Relaxed point defects in KCu2NbSe4 (Ama2)

Each is one defect in a periodic cell, named by the atoms that it adds and removes. Nearby atoms may have rearranged, and its site needn't be the most stable one. Unless it was free, the lattice is the bulk crystal's, which may come from another functional.

One Se vacancy (Cu12K6Nb6Se23, charge +2), relaxed in r2SCAN+rVV10:
47
Lattice="-7.6223 0 5.639 0 9.4058 -2.8195 -7.6223 0 -11.2779" pbc="T T T"
Cu -7.601 9.376 -12.509
Se -7.702 7.371 -11.157
Cu -5.744 8.027 -10.029
Nb -9.489 2.069 -9.869
Se -11.478 2.017 -8.473
Se -13.395 5.353 -8.47
K -9.963 5.873 -8.522
Se -7.518 2.037 -8.42
Se -13.364 9.285 -8.423
Nb -5.729 7.406 -7.299
Cu -9.507 2.007 -7.044
Nb -13.366 7.269 -7.022
Cu -3.782 9.395 -6.908
Se -7.646 7.244 -5.865
Se -3.81 7.24 -5.876
K -13.411 3.288 -5.724
Se -9.476 4.021 -5.688
Se -9.59 0.056 -5.595
Se -5.729 0.2 -5.493
K -5.677 3.473 -5.514
Se -11.39 7.42 -5.539
Cu -5.722 7.322 -4.367
Nb -9.557 2.108 -4.222
Cu -11.502 0.026 -4.071
Cu -7.681 0 -4.102
Se -5.631 5.381 -2.903
Se -5.686 9.312 -2.911
Se -7.601 2.01 -2.767
Se -11.561 2.118 -2.829
K -9.093 5.875 -2.815
K -1.904 5.945 -2.779
Se -3.829 1.956 -2.722
Nb -5.688 7.32 -1.457
Cu -9.599 2.036 -1.401
Cu -1.786 1.968 -1.409
Cu -7.592 9.397 -1.383
Cu -3.794 9.403 -1.361
Se -9.539 0.046 -0.011
Se -1.839 0.022 0.025
K -5.651 3.404 0.008
Se -9.657 4.022 -0.007
Se -1.831 3.988 -0.05
Se -7.679 7.377 -0.047
Se -3.749 7.403 -0.001
Nb -9.529 2.069 1.414
Cu -5.739 7.343 1.401
Se -7.499 2.018 2.753

One Se vacancy (Cu12K6Nb6Se23, charge -2), relaxed in r2SCAN+rVV10:
47
Lattice="-7.6223 0 5.639 0 9.4058 -2.8195 -7.6223 0 -11.2779" pbc="T T T"
Se -9.151 3.911 -11.194
Se -7.674 7.645 -11.22
Cu -5.674 7.436 -9.887
Nb -9.506 1.924 -9.799
Cu -7.552 0.244 -9.67
Se -11.597 1.955 -8.461
Se -13.517 5.433 -8.483
Se -5.709 5.41 -8.538
K -9.528 5.956 -8.524
Se -5.715 9.384 -8.434
Cu -9.227 2.058 -7.229
Nb -5.719 7.332 -7.068
Nb -13.357 7.387 -7.05
Cu -7.662 9.385 -6.969
Se -9.473 0.125 -5.756
Se -9.189 3.966 -5.834
K -13.334 3.379 -5.722
K -5.717 3.42 -5.666
Se -11.322 7.418 -5.689
Se -7.723 7.354 -5.684
Se -13.396 0.049 -5.59
Se -3.768 7.384 -5.617
Nb -9.477 2.114 -4.286
Cu -11.397 0.044 -4.224
Cu -5.776 7.298 -4.245
Cu -3.834 0.028 -4.092
Se -11.524 2.132 -2.932
K -9.561 5.928 -2.886
Se -5.795 9.287 -2.861
Se -1.995 9.328 -2.871
Se -7.561 1.987 -2.776
Se -3.871 2.056 -2.769
Se -5.831 5.319 -2.837
K -1.819 5.968 -2.611
Cu -1.852 1.947 -1.396
Cu -9.594 2.091 -1.437
Nb -5.809 7.287 -1.419
Cu -7.706 9.368 -1.375
Cu -3.906 9.392 -1.388
Se -9.61 0.087 -0.036
Se -9.57 4.068 -0.017
Se -7.786 7.388 -0.001
Se -3.841 7.37 0.006
K -5.551 3.358 0.118
Nb -9.558 2.104 1.398
Cu -5.816 7.465 1.419
Se -7.552 1.982 2.759

One Se vacancy (Cu12K6Nb6Se23, charge +1, atomic moments summing to 0.7 μB), relaxed in r2SCAN+rVV10:
47
Lattice="-7.6223 0 5.639 0 9.4058 -2.8195 -7.6223 0 -11.2779" pbc="T T T"
Cu -7.609 9.388 -12.521
Se -7.707 7.359 -11.203
Cu -5.75 7.909 -10.013
Nb -9.491 2.078 -9.878
Se -11.486 2.023 -8.488
Se -13.374 5.352 -8.494
K -9.868 5.936 -8.5
Se -7.527 2.041 -8.423
Se -13.372 9.303 -8.44
Nb -5.745 7.439 -7.16
Cu -9.524 2.026 -7.053
Nb -13.369 7.275 -7.044
Cu -3.742 9.375 -6.939
Se -3.764 7.231 -5.808
Se -7.693 7.277 -5.756
K -13.394 3.348 -5.671
Se -9.567 4.032 -5.686
Se -9.581 0.065 -5.619
K -5.647 3.491 -5.585
Se -11.402 7.404 -5.578
Se -5.735 0.147 -5.528
Cu -5.703 7.291 -4.31
Nb -9.582 2.11 -4.232
Cu -11.49 0.011 -4.109
Cu -7.719 0.013 -4.091
Se -5.636 5.354 -2.867
Se -5.687 9.3 -2.892
Se -7.607 2.044 -2.801
Se -3.832 1.96 -2.771
Se -11.569 2.073 -2.817
K -9.163 5.918 -2.819
K -1.914 5.964 -2.802
Cu -9.588 2.035 -1.411
Cu -1.813 1.989 -1.422
Nb -5.684 7.308 -1.441
Cu -7.592 9.377 -1.375
Cu -3.793 9.404 -1.361
Se -1.832 4.002 -0.054
Se -9.513 0.041 -0.029
Se -1.845 0.036 0.012
K -5.679 3.379 0.001
Se -9.578 4.016 -0.01
Se -7.676 7.36 -0.036
Se -3.733 7.401 0
Nb -9.507 2.06 1.405
Cu -5.727 7.355 1.395
Se -7.496 1.995 2.773

One Se vacancy (Cu12K6Nb6Se23, charge -1, atomic moments summing to 0.8 μB), loosely relaxed in r2SCAN+rVV10:
47
Lattice="-7.6223 0 5.639 0 9.4058 -2.8195 -7.6223 0 -11.2779" pbc="T T T"
Se -9.09 3.979 -11.253
Se -7.731 7.503 -11.111
Nb -9.57 2.006 -9.881
Cu -5.678 7.385 -9.836
Cu -7.739 0.261 -9.313
Se -5.602 5.37 -8.485
Se -13.567 5.545 -8.498
K -9.622 5.92 -8.494
Se -9.528 9.329 -8.511
Se -11.511 1.992 -8.412
Se -5.734 9.339 -8.405
Cu -9.031 1.656 -7.352
Nb -5.683 7.295 -7.029
Nb -13.465 7.444 -6.997
Cu -7.682 9.262 -6.939
Se -8.942 3.721 -6.075
K -13.311 3.486 -5.77
Se -11.391 7.448 -5.696
K -5.56 3.439 -5.575
Se -7.697 7.242 -5.65
Se -3.74 7.416 -5.58
Se -13.592 0.135 -5.442
Nb -9.393 2.023 -4.415
Cu -11.494 0.083 -4.227
Cu -5.746 7.299 -4.212
Cu -3.827 0.039 -4.095
Se -11.433 2.217 -3.065
K -9.542 5.928 -2.928
Se -5.794 9.308 -2.867
Se -1.984 9.39 -2.865
Se -7.523 1.917 -2.85
Se -3.849 2.083 -2.796
Se -5.755 5.348 -2.761
K -1.949 6.001 -2.665
Cu -9.548 2.096 -1.529
Cu -1.827 2.012 -1.435
Nb -5.808 7.343 -1.38
Cu -7.715 9.405 -1.409
Se -9.619 0.106 -0.077
Se -9.552 4.069 -0.097
Se -7.818 7.445 -0.012
K -5.662 3.39 0.098
Se -3.88 7.486 0.087
Nb -9.553 2.126 1.346
Cu -3.908 0.023 1.447
Cu -5.903 7.612 1.457
Se -7.549 2.028 2.714

One Cu vacancy (Cu11K6Nb6Se24, charge -1), relaxed in r2SCAN+rVV10:
47
Lattice="-7.6223 0 5.639 0 9.4058 -2.8195 -7.6223 0 -11.2779" pbc="T T T"
Cu -7.658 9.361 -12.612
Se -7.701 7.34 -11.311
Nb -9.534 2.079 -9.888
Se -11.502 2.018 -8.457
Se -7.544 2.002 -8.493
Se -13.345 5.381 -8.514
Se -5.699 9.282 -8.507
Se -13.344 9.356 -8.455
Se -5.681 5.306 -8.367
K -9.477 6.031 -8.414
Cu -9.498 2.021 -7.075
Nb -5.711 7.302 -7.082
Nb -13.344 7.317 -7.03
Cu -11.393 9.352 -6.998
Se -9.482 0.052 -5.672
Se -9.537 4.013 -5.686
Se -11.356 7.339 -5.69
Se -7.703 7.404 -5.652
K -5.728 3.34 -5.627
K -13.321 3.541 -5.555
Se -3.74 7.427 -5.626
Nb -9.516 2.066 -4.253
Cu -5.738 7.396 -4.255
Cu -7.561 0.016 -4.173
Cu -3.854 0.03 -4.155
Se -5.711 5.394 -2.869
K -9.701 6.014 -2.85
Se -11.486 1.971 -2.837
Se -7.532 2.035 -2.836
Se -3.877 2.055 -2.82
K -1.806 6.016 -2.786
Se -5.74 9.358 -2.827
Cu -9.502 2.023 -1.435
Cu -1.889 2.039 -1.429
Nb -5.733 7.325 -1.425
Cu -7.647 9.401 -1.323
Se -9.533 4.029 -0.058
Se -9.541 0.066 -0.008
Se -1.928 0.06 -0.029
K -5.712 3.445 0.019
Se -1.93 4.029 -0.037
Se -7.716 7.374 -0.01
Se -3.76 7.392 -0.003
Nb -9.531 2.096 1.391
Cu -5.742 7.392 1.403
Cu -3.831 0.002 1.488
Se -7.543 2.033 2.802

One Nb vacancy (Cu12K6Nb5Se24, charge -5), loosely relaxed in r2SCAN+rVV10:
47
Lattice="-7.6223 0 5.639 0 9.4058 -2.8195 -7.6223 0 -11.2779" pbc="T T T"
Se -7.728 7.493 -11.236
Nb -9.551 2.14 -9.887
Cu -7.667 0.051 -9.805
Cu -5.734 7.498 -9.723
Se -5.669 5.269 -8.815
Se -7.562 2.092 -8.51
Se -13.372 9.368 -8.496
Se -11.515 2.023 -8.443
Se -9.427 9.361 -8.429
K -8.673 6.078 -8.196
Cu -9.5 1.928 -7.052
Nb -13.427 7.343 -7.051
Cu -11.416 9.352 -7.035
Cu -3.969 9.261 -6.892
Cu -7.417 9.09 -6.834
K -5.673 3.984 -5.864
Se -5.73 0.152 -5.662
K -13.095 3.389 -5.679
Se -9.509 3.941 -5.665
Se -11.454 7.365 -5.686
Se -3.548 7.403 -5.463
Se -7.877 7.313 -5.32
Cu -5.686 7.337 -4.464
Nb -9.457 1.981 -4.232
K -2.049 6.036 -2.92
Se -5.72 9.303 -2.878
Se -11.449 1.946 -2.839
Se -7.501 1.873 -2.814
Se -3.916 2.013 -2.831
Se -5.539 5.354 -2.82
K -10.17 6.127 -2.758
Nb -5.682 7.311 -1.453
Cu -9.462 1.943 -1.413
Cu -1.95 2.118 -1.422
Cu -7.627 9.371 -1.371
Se -9.502 3.975 -0.066
Se -7.702 7.32 -0.079
Se -9.591 0.017 0.045
Se -1.944 0.118 -0.037
K -5.923 3.36 -0.046
Se -1.958 4.105 -0.027
Se -3.736 7.433 0.03
Nb -9.574 2.038 1.406
Cu -5.771 7.381 1.376
Cu -3.847 0.032 1.476
Se -7.566 1.976 2.821
Se -5.936 5.384 2.766

One Nb vacancy (Cu12K6Nb5Se24, charge -4, atomic moments summing to 0.8 μB), loosely relaxed in r2SCAN+rVV10:
47
Lattice="-7.6223 0 5.639 0 9.4058 -2.8195 -7.6223 0 -11.2779" pbc="T T T"
Se -7.701 7.508 -11.223
Nb -9.556 2.133 -9.897
Cu -7.654 0.054 -9.807
Cu -5.719 7.507 -9.712
Se -5.677 5.279 -8.8
Se -7.563 2.109 -8.529
Se -13.536 5.395 -8.492
Se -13.352 9.367 -8.484
Se -9.442 9.368 -8.458
Se -11.509 2.025 -8.441
K -8.732 6.015 -8.272
Cu -9.489 1.951 -7.06
Nb -13.399 7.349 -7.032
Cu -11.399 9.358 -7.018
Cu -7.497 9.156 -6.869
Cu -3.915 9.219 -6.932
K -5.656 3.982 -5.866
K -13.101 3.406 -5.67
Se -9.487 3.949 -5.661
Se -11.428 7.386 -5.651
Se -5.729 0.15 -5.631
Se -7.751 7.306 -5.453
Se -3.65 7.352 -5.522
Cu -5.686 7.365 -4.357
Nb -9.438 1.987 -4.241
Se -11.435 1.968 -2.859
Se -3.93 1.975 -2.855
K -2.06 6.044 -2.926
Se -7.495 1.906 -2.8
Se -5.583 5.361 -2.789
K -10.159 6.06 -2.777
Se -5.73 9.325 -2.829
Se -9.572 9.398 -2.801
Cu -9.47 1.937 -1.421
Cu -1.978 2.096 -1.437
Nb -5.705 7.317 -1.416
Cu -7.646 9.372 -1.339
Se -9.523 3.962 -0.067
Se -1.94 0.106 -0.033
K -5.874 3.378 -0.003
Se -1.977 4.089 -0.047
Se -7.72 7.337 -0.036
Se -3.741 7.42 0.037
Nb -9.59 2.024 1.389
Cu -5.768 7.384 1.393
Cu -3.836 0.019 1.496
Se -7.593 1.997 2.812

One interstitial Se atom (Cu12K6Nb6Se25, charge -2), loosely relaxed in r2SCAN+rVV10:
49
Lattice="-7.6223 0 5.639 0 9.4058 -2.8195 -7.6223 0 -11.2779" pbc="T T T"
Se -7.711 7.452 -11.341
Nb -9.721 2.023 -9.937
Cu -5.745 7.467 -9.914
Cu -7.636 0.103 -9.829
Se -11.731 1.83 -8.636
Se -5.864 5.45 -8.567
Se -7.787 2.109 -8.465
Se -13.315 5.468 -8.524
K -9.503 5.565 -7.897
Cu -9.87 2.065 -7.139
Nb -13.332 7.42 -7.096
Nb -5.786 7.369 -7.1
Cu -3.797 9.359 -7.024
K -5.068 3.431 -5.801
Se -11.123 3.636 -5.803
Se -5.724 0.012 -5.663
K -14.199 3.704 -5.653
Se -3.769 7.312 -5.714
Se -7.725 7.448 -5.663
Se -11.375 7.47 -5.656
Se -13.302 0.061 -5.646
Se -9.469 0.123 -5.646
Se -7.988 4.129 -5.273
Nb -9.439 2.287 -4.355
Cu -5.748 7.284 -4.285
Cu -11.368 0.08 -4.141
Cu -7.619 0.074 -4.105
K -9.877 5.788 -3.109
Se -3.886 1.99 -2.911
Se -5.655 5.316 -2.879
Se -5.785 9.257 -2.89
Se -11.402 2.059 -2.768
K -2.033 5.99 -2.848
Se -9.501 9.377 -2.835
Se -7.472 1.964 -2.697
Cu -1.962 2.011 -1.459
Nb -5.741 7.241 -1.452
Cu -3.844 9.261 -1.488
Cu -9.446 1.923 -1.447
Cu -7.642 9.32 -1.308
Se -1.895 0.008 -0.095
K -5.839 3.371 -0.054
Se -2.257 3.996 -0.077
Se -9.363 3.975 -0.036
Se -7.717 7.3 -0.01
Se -3.763 7.349 -0.029
Nb -9.491 2.014 1.369
Cu -5.741 7.478 1.375
Se -7.559 1.951 2.839

One interstitial Se atom (Cu12K6Nb6Se25, charge -1, atomic moments summing to 0.7 μB), loosely relaxed in r2SCAN+rVV10:
49
Lattice="-7.6223 0 5.639 0 9.4058 -2.8195 -7.6223 0 -11.2779" pbc="T T T"
Se -7.729 7.402 -11.317
Nb -9.657 2.03 -9.948
Cu -5.758 7.42 -9.907
Cu -7.662 0.04 -9.796
Se -11.692 1.887 -8.648
Se -13.338 5.403 -8.506
Se -5.858 5.417 -8.535
Se -13.372 9.392 -8.491
Se -5.74 9.39 -8.503
Se -7.733 2.052 -8.442
K -9.418 5.869 -8.269
Cu -9.811 1.949 -7.163
Nb -13.362 7.36 -7.086
Nb -5.802 7.364 -7.092
Cu -3.82 9.363 -7.024
Se -10.653 3.836 -5.989
K -5.289 3.378 -5.781
Se -9.549 0.082 -5.653
Se -3.808 7.353 -5.678
Se -11.399 7.452 -5.657
Se -7.755 7.478 -5.677
K -13.837 3.446 -5.609
Se -8.156 4.348 -4.846
Nb -9.512 2.231 -4.317
Cu -5.789 7.312 -4.281
Cu -11.458 0.056 -4.168
Cu -7.651 0.064 -4.174
Se -3.885 1.977 -2.878
Se -5.577 5.336 -2.894
Se -5.78 9.272 -2.875
Se -9.542 9.398 -2.873
Se -7.537 1.944 -2.751
Se -11.498 2.078 -2.848
K -9.923 6.01 -2.78
K -1.956 5.966 -2.834
Cu -9.529 1.942 -1.472
Cu -1.912 1.985 -1.475
Nb -5.726 7.251 -1.455
Cu -3.838 9.284 -1.451
Cu -7.673 9.307 -1.344
Se -1.901 0.002 -0.082
K -5.841 3.403 -0.057
Se -9.485 3.971 -0.065
Se -2.052 3.99 -0.094
Se -7.721 7.282 -0.034
Se -3.762 7.349 -0.012
Nb -9.528 2.021 1.355
Cu -5.753 7.397 1.377
Se -7.557 1.947 2.777

One interstitial K atom (Cu12K7Nb6Se24, charge +1), relaxed in r2SCAN+rVV10:
49
Lattice="-7.6223 0 5.639 0 9.4058 -2.8195 -7.6223 0 -11.2779" pbc="T T T"
Cu -7.512 9.363 -12.464
Se -8.694 4.023 -11.234
Se -7.577 7.364 -11.178
Nb -9.194 2.126 -9.792
Cu -5.598 7.394 -9.783
Se -11.285 2.277 -8.527
Se -13.349 5.433 -8.531
Se -5.649 5.397 -8.383
Se -13.271 9.378 -8.377
K -9.216 6.018 -8.282
Se -5.66 9.366 -8.331
Se -7.365 1.908 -8.236
Cu -9.416 2.054 -6.976
Nb -13.26 7.324 -7.01
Nb -5.659 7.332 -6.936
Cu -11.351 9.377 -6.933
Se -9.437 0.07 -5.578
K -12.977 3.475 -5.616
Se -9.439 4.036 -5.573
Se -11.274 7.356 -5.605
Se -7.63 7.401 -5.498
Se -3.679 7.4 -5.517
K -5.9 3.457 -5.427
Nb -9.493 2.082 -4.149
Cu -5.641 7.507 -4.134
Cu -7.576 0.006 -4.015
Cu -3.808 0.018 -3.938
Se -11.52 1.995 -2.819
K -9.767 6.057 -2.795
K -1.741 6.122 -2.757
Se -5.514 5.53 -2.717
Se -7.576 2.017 -2.645
Se -3.826 1.992 -2.508
Cu -1.653 2.104 -1.351
Nb -5.618 7.537 -1.354
Cu -9.653 2.037 -1.324
K -7.121 4.141 -0.193
Se -5.637 0.124 0.024
Se -10.173 4.011 0.047
Se -7.65 7.536 0.005
Se -9.588 0.084 0.1
Se -1.733 0.115 0.067
K -4.102 4.308 0.075
Se -3.654 7.641 0.091
Cu -7.594 0.142 1.44
Cu -5.69 7.48 1.436
Cu -3.702 0.217 1.482
Nb -9.666 2.118 1.495
Se -7.517 2.227 2.647

One interstitial Cu atom (Cu13K6Nb6Se24, charge +1), relaxed in r2SCAN+rVV10:
49
Lattice="-7.6223 0 5.639 0 9.4058 -2.8195 -7.6223 0 -11.2779" pbc="T T T"
Se -7.705 7.425 -11.254
Nb -9.529 2.118 -9.858
Cu -5.73 7.44 -9.856
Cu -7.63 0.043 -9.739
Se -7.54 2.084 -8.46
Se -13.399 5.448 -8.492
Se -5.73 5.44 -8.473
Se -11.494 2.092 -8.425
K -9.416 6.022 -8.42
Se -5.72 9.403 -8.434
Cu -9.498 2.054 -7.044
Nb -13.354 7.371 -7.038
Nb -5.72 7.376 -7.024
Se -9.528 4.063 -5.681
Se -13.326 0.038 -5.605
Se -9.509 0.091 -5.616
K -13.219 3.537 -5.574
K -5.757 3.47 -5.622
Se -11.377 7.404 -5.628
Se -7.69 7.426 -5.593
Se -3.732 7.43 -5.616
Nb -9.511 2.135 -4.226
Cu -5.704 7.412 -4.21
Cu -11.376 0.036 -4.069
Cu -7.62 0.047 -4.095
Cu -3.802 0.038 -4.136
Se -11.482 2.076 -2.789
Se -7.516 2.095 -2.821
Se -3.846 2.052 -2.804
Se -5.643 5.416 -2.828
K -9.704 5.976 -2.825
K -1.927 5.974 -2.76
Se -5.709 9.375 -2.793
Cu -1.856 2.026 -1.412
Cu -9.477 2.07 -1.417
Nb -5.704 7.341 -1.399
Se -1.941 0.044 0.039
Se -9.524 0.091 -0.016
K -5.608 3.456 0.009
Se -9.476 4.049 -0.011
Se -1.909 4.033 -0.038
Se -7.77 7.319 -0.024
Se -3.767 7.434 0.07
Cu -7.613 9.405 1.223
Nb -9.511 2.109 1.401
Cu -5.785 7.447 1.414
Cu -7.64 0 1.471
Cu -3.87 0.052 1.601
Se -7.473 2.093 2.816

One interstitial Nb atom (Cu12K6Nb7Se24, charge +5), loosely relaxed in r2SCAN+rVV10:
49
Lattice="-7.6223 0 5.639 0 9.4058 -2.8195 -7.6223 0 -11.2779" pbc="T T T"
Se -7.714 7.382 -11.272
Nb -9.558 2.11 -9.888
Cu -5.779 7.302 -9.863
Cu -7.651 0.028 -9.757
K -9.435 5.829 -8.568
Se -7.553 2.066 -8.464
Se -5.68 5.337 -8.512
Se -13.356 5.413 -8.472
Se -13.388 9.327 -8.466
Se -11.513 2.038 -8.422
Se -5.868 9.358 -8.436
Cu -9.519 2.031 -7.069
Nb -13.395 7.322 -7.067
Cu -11.431 9.367 -7.053
Nb -5.679 7.226 -7.033
Cu -3.809 9.36 -6.984
Cu -7.794 9.286 -6.799
Se -9.524 0.031 -5.686
K -13.676 3.431 -5.741
Se -3.713 7.372 -5.652
Se -9.586 3.983 -5.638
Se -7.644 7.243 -5.611
Se -11.274 7.313 -5.621
K -5.839 3.571 -5.548
Nb -9.501 2.047 -4.274
Cu -5.664 7.375 -4.223
Nb -11.45 9.357 -4.217
Se -3.91 1.937 -2.827
Se -11.612 1.99 -2.814
Se -7.556 1.991 -2.824
Se -5.588 5.371 -2.844
K -1.956 6.01 -2.793
Se -5.687 9.347 -2.801
Se -9.377 9.376 -2.836
K -9.09 5.781 -2.719
Cu -9.506 2.035 -1.424
Cu -1.922 1.983 -1.44
Nb -5.661 7.297 -1.397
Se -1.982 3.999 -0.109
Se -1.923 0.056 0.011
K -5.567 3.464 0.041
Se -9.661 3.992 -0.044
Se -7.656 7.361 0.034
Se -3.695 7.406 0.028
Nb -9.574 2.099 1.412
Cu -5.661 7.375 1.403
Cu -3.805 0.023 1.549
Cu -7.502 0.002 1.627
Se -7.595 2.074 2.782

One interstitial Nb atom (Cu12K6Nb7Se24, charge +3), loosely relaxed in r2SCAN+rVV10:
49
Lattice="-7.6223 0 5.639 0 9.4058 -2.8195 -7.6223 0 -11.2779" pbc="T T T"
Cu -7.633 9.369 -12.512
Se -7.679 7.347 -11.172
Cu -5.638 7.289 -9.878
Nb -9.521 2.057 -9.846
Se -9.523 9.386 -8.624
Se -13.522 5.337 -8.474
Se -5.355 5.336 -8.472
K -9.724 5.768 -8.498
Se -13.425 9.285 -8.487
Se -5.633 9.283 -8.506
Se -11.496 2.04 -8.414
Se -7.516 2.031 -8.438
Cu -11.456 9.275 -7.21
Cu -7.594 9.27 -7.209
Cu -9.492 2.106 -7.053
Nb -13.433 7.264 -7.065
Nb -5.58 7.266 -7.065
Se -11.316 7.258 -5.736
Se -7.691 7.26 -5.733
K -13.517 3.394 -5.615
K -5.763 3.404 -5.585
Se -9.47 3.997 -5.555
Se -3.729 7.463 -5.541
Nb -9.52 9.206 -5.314
Nb -9.526 1.943 -4.273
Cu -5.751 7.431 -4.23
Cu -3.856 0.051 -4.045
Se -5.81 5.398 -2.893
Se -3.885 2.057 -2.76
Se -5.709 9.368 -2.777
Se -11.47 1.656 -2.716
Se -7.576 1.66 -2.716
K -9.38 5.913 -2.708
K -1.984 6.011 -2.708
Cu -1.887 1.955 -1.379
Nb -5.759 7.309 -1.407
Cu -9.521 2.191 -1.319
Cu -3.815 9.376 -1.242
K -5.515 3.481 0.039
Se -1.89 3.97 -0.041
Se -9.573 4.087 0.037
Se -3.784 7.314 0.023
Se -7.734 7.406 0.02
Se -9.53 0.034 0.096
Se -1.908 0.007 0.064
Cu -5.766 7.311 1.406
Nb -9.533 2.146 1.481
Cu -7.592 0.032 1.565
Se -7.553 2.038 2.853

One interstitial Nb atom (Cu12K6Nb7Se24, charge +4, atomic moments summing to 0.8 μB), loosely relaxed in r2SCAN+rVV10:
49
Lattice="-7.6223 0 5.639 0 9.4058 -2.8195 -7.6223 0 -11.2779" pbc="T T T"
Cu -7.633 9.374 -12.511
Se -7.685 7.35 -11.179
Nb -9.528 2.059 -9.852
Cu -5.661 7.282 -9.873
K -9.749 5.782 -8.558
Se -13.516 5.35 -8.473
Se -5.37 5.336 -8.473
Se -13.414 9.295 -8.475
Se -5.646 9.277 -8.504
Se -11.505 2.04 -8.416
Se -7.521 2.039 -8.437
Cu -11.444 9.284 -7.184
Cu -7.608 9.267 -7.189
Cu -9.505 2.122 -7.071
Nb -13.439 7.269 -7.067
Nb -5.576 7.261 -7.067
Se -9.527 0.032 -5.788
Se -11.317 7.26 -5.708
Se -7.686 7.264 -5.698
K -13.588 3.408 -5.637
K -5.675 3.418 -5.595
Se -9.495 4 -5.561
Se -3.727 7.46 -5.545
Nb -9.521 9.108 -5.292
Nb -9.517 2.006 -4.268
Cu -5.734 7.43 -4.216
Cu -3.85 0.039 -4.061
Se -5.807 5.394 -2.896
Se -3.879 2.033 -2.763
Se -5.708 9.368 -2.774
Se -11.463 1.704 -2.74
Se -7.571 1.701 -2.74
K -9.351 5.876 -2.652
K -1.993 6.007 -2.71
Cu -1.884 1.946 -1.384
Nb -5.76 7.303 -1.403
Cu -9.516 2.153 -1.334
Cu -3.817 9.373 -1.24
Se -1.899 3.962 -0.055
K -5.504 3.487 0.04
Se -9.58 4.058 0.03
Se -3.785 7.313 0.024
Se -7.733 7.409 0.032
Se -9.513 0.015 0.07
Se -1.907 0.004 0.068
Cu -5.759 7.326 1.411
Nb -9.529 2.132 1.481
Cu -7.586 0.024 1.569
Se -7.553 2.035 2.849

One interstitial Nb atom (Cu12K6Nb7Se24, charge +2, atomic moments summing to 0.8 μB), relaxed in r2SCAN+rVV10:
49
Lattice="-7.6223 0 5.639 0 9.4058 -2.8195 -7.6223 0 -11.2779" pbc="T T T"
Cu -7.639 9.36 -12.531
Se -7.674 7.343 -11.182
Nb -9.529 2.044 -9.861
Cu -5.634 7.293 -9.867
Se -9.535 9.394 -8.615
Se -7.525 2.021 -8.458
Se -5.402 5.335 -8.46
K -9.705 5.821 -8.497
Se -13.416 9.281 -8.487
Se -5.625 9.285 -8.494
Se -11.503 2.014 -8.433
Se -13.433 5.332 -8.446
Cu -11.467 9.321 -7.178
Cu -7.592 9.307 -7.215
Cu -9.5 2.096 -7.073
Nb -13.399 7.276 -7.043
Nb -5.606 7.273 -7.048
Se -7.725 7.276 -5.751
Se -11.303 7.305 -5.719
K -13.469 3.382 -5.597
K -5.766 3.391 -5.602
Se -9.496 4.026 -5.622
Se -3.758 7.432 -5.509
Nb -9.503 9.267 -5.261
Nb -9.531 1.979 -4.302
Cu -5.803 7.393 -4.22
Cu -3.859 0.022 -4.011
Se -5.839 5.367 -2.881
Se -7.57 1.756 -2.769
Se -3.872 2.053 -2.769
Se -5.733 9.337 -2.776
Se -11.458 1.746 -2.728
K -9.415 5.874 -2.721
K -1.906 5.981 -2.718
Se -9.544 9.349 -2.656
Cu -1.875 1.963 -1.392
Cu -9.497 2.288 -1.354
Nb -5.76 7.282 -1.403
Cu -3.825 9.361 -1.266
Cu -7.593 9.4 -1.229
Se -1.913 -0.001 0.041
K -5.572 3.456 0.041
Se -1.901 3.969 -0.037
Se -3.77 7.299 0.004
Se -7.718 7.363 0.045
Se -9.564 4.104 0.075
Nb -9.528 2.109 1.449
Cu -5.74 7.293 1.413
Se -7.545 2.03 2.836

Se in place of one K atom (Cu12K5Nb6Se25, charge +1), loosely relaxed in r2SCAN+rVV10:
48
Lattice="-7.6223 0 5.639 0 9.4058 -2.8195 -7.6223 0 -11.2779" pbc="T T T"
Se -7.629 7.5 -11.232
Cu -7.562 0.057 -9.863
Nb -9.615 2.027 -9.903
Cu -5.593 7.392 -9.888
Se -7.147 4.382 -9.606
Se -5.142 5.36 -8.585
Se -7.51 2.089 -8.517
Se -13.356 5.382 -8.468
Se -13.314 9.349 -8.53
Se -5.689 9.348 -8.475
Se -11.519 1.972 -8.44
K -9.899 6.008 -8.432
Cu -9.491 2.108 -7.098
Nb -13.305 7.342 -7.081
Nb -5.666 7.324 -7.083
Cu -7.62 9.372 -7.007
Cu -3.789 9.403 -6.981
Se -9.486 0.099 -5.722
Se -9.389 4.051 -5.697
Se -7.662 7.315 -5.731
Se -11.297 7.445 -5.699
K -5.594 3.396 -5.553
Se -3.735 7.39 -5.649
Nb -9.482 2.105 -4.27
Cu -5.727 7.363 -4.258
Cu -11.411 0.039 -4.22
Se -11.464 2.033 -2.866
Se -5.72 5.363 -2.884
Se -7.516 1.971 -2.834
Se -3.856 2.003 -2.819
K -9.244 5.947 -2.841
K -1.781 5.927 -2.825
Se -5.706 9.331 -2.839
Cu -9.508 2.009 -1.447
Cu -1.859 1.996 -1.436
Nb -5.708 7.295 -1.437
Cu -7.621 9.373 -1.337
Cu -3.812 9.354 -1.33
Se -9.533 4.009 -0.056
Se -9.512 0.032 -0.037
Se -1.89 0.019 -0.016
K -5.899 3.445 0.014
Se -2.026 3.973 -0.045
Se -3.721 7.329 -0.033
Se -7.682 7.354 -0.012
Nb -9.508 2.06 1.379
Cu -5.7 7.333 1.384
Se -7.531 1.996 2.798
